Relaxed point defects in WS4KCu3 (P21)

Each is one defect in a periodic cell, named by the atoms that it adds and removes. Nearby atoms may have rearranged, and its site needn't be the most stable one. Unless it was free, the lattice is the bulk crystal's, which may come from another functional.

One Cu vacancy (Cu35K12S48W12, net moment 0.6 μB), relaxed in r2SCAN:
107
Lattice="9.4327 -5.4478 0.0059 9.4327 5.4478 0.0059 0.0148 0 24.5591" pbc="T T T"
W 5.506 -2.696 0.003
W 8.648 -2.692 0.011
W 11.793 -2.694 0.021
W 0.789 0.03 0.004
W 3.932 0.029 0.009
W 10.219 0.029 0.01
W 13.367 0.028 0.019
W 5.503 2.755 0.001
W 8.65 2.754 0.007
W 11.793 2.755 0.019
S 7.075 -3.601 1.577
S 10.218 -3.602 1.589
S 2.359 -0.876 1.584
S 5.501 -0.882 1.572
S 8.65 -0.879 1.58
S 11.791 -0.876 1.591
S 14.939 -0.88 1.585
S 3.933 1.845 1.583
S 7.075 1.849 1.569
S 10.219 1.844 1.586
S 13.365 1.846 1.589
S 8.65 4.569 1.577
K 6.949 0.11 4.402
K 16.735 0.127 4.609
S 8.429 -2.499 5.118
S 3.895 0.029 5.226
S 13.5 0.002 5.186
S 8.609 2.699 5.208
Cu 6.949 -2.545 6.643
Cu 9.372 -1.271 6.569
Cu 11.868 -0.025 6.599
Cu 9.476 1.331 6.644
Cu 14.194 -1.374 6.692
Cu 4.649 -1.346 6.715
Cu 2.361 -0.107 6.733
Cu 4.675 1.38 6.711
Cu 14.17 1.383 6.697
Cu 7.067 2.705 6.726
Cu 9.487 3.925 6.762
S 10.303 -0.045 8.087
S 5.458 -2.7 8.206
S 0.811 -0.155 8.177
S 5.495 2.713 8.203
K 11.703 -2.857 9.349
K 16.602 0.006 9.432
K 7.105 -0.022 9.462
K 11.78 2.696 9.478
S 8.659 -2.738 10.798
S 3.949 -0.016 10.814
S 13.368 -0.039 10.799
S 8.646 2.675 10.814
Cu 9.438 -4.109 12.274
Cu 7.083 -2.75 12.272
Cu 4.73 -1.387 12.282
Cu 9.446 -1.387 12.285
Cu 14.156 -1.391 12.283
Cu 2.365 -0.023 12.278
Cu 11.801 -0.036 12.283
Cu 4.727 1.343 12.294
Cu 9.436 1.324 12.297
Cu 14.158 1.326 12.274
Cu 7.077 2.69 12.293
Cu 9.433 4.051 12.279
S 0.782 -0.026 13.747
S 5.513 -2.762 13.751
S 10.234 -0.034 13.772
S 5.507 2.709 13.774
K 11.802 -2.748 15.063
K 7.076 -0.022 15.081
K 16.508 -0.021 15.089
K 11.803 2.701 15.059
S 8.636 -2.739 16.43
S 3.949 -0.02 16.35
S 13.382 -0.015 16.36
S 8.638 2.708 16.429
Cu 2.379 -0.017 17.831
Cu 11.812 -0.014 17.84
Cu 9.426 -4.11 17.892
Cu 7.065 -2.738 17.913
Cu 4.724 -1.37 17.854
Cu 9.427 -1.369 17.892
Cu 14.157 -1.369 17.86
Cu 4.724 1.334 17.852
Cu 9.426 1.338 17.892
Cu 14.157 1.337 17.863
Cu 7.065 2.708 17.91
Cu 9.428 4.079 17.891
S 5.46 -2.738 19.349
S 0.835 -0.014 19.347
S 5.459 2.705 19.345
S 10.266 -0.014 19.354
K 11.813 -2.735 20.111
K 11.813 2.713 20.111
S 7.094 -3.599 22.989
S 10.234 -3.602 23.003
S 2.377 -0.877 22.996
S 5.519 -0.879 22.989
S 8.665 -0.88 22.99
S 11.811 -0.878 23.005
S 14.952 -0.877 22.995
S 3.948 1.843 22.997
S 7.093 1.847 22.988
S 10.235 1.844 23
S 13.382 1.842 23.005
S 8.666 4.57 22.991
W 7.093 0.028 24.558
W 16.524 0.031 24.564
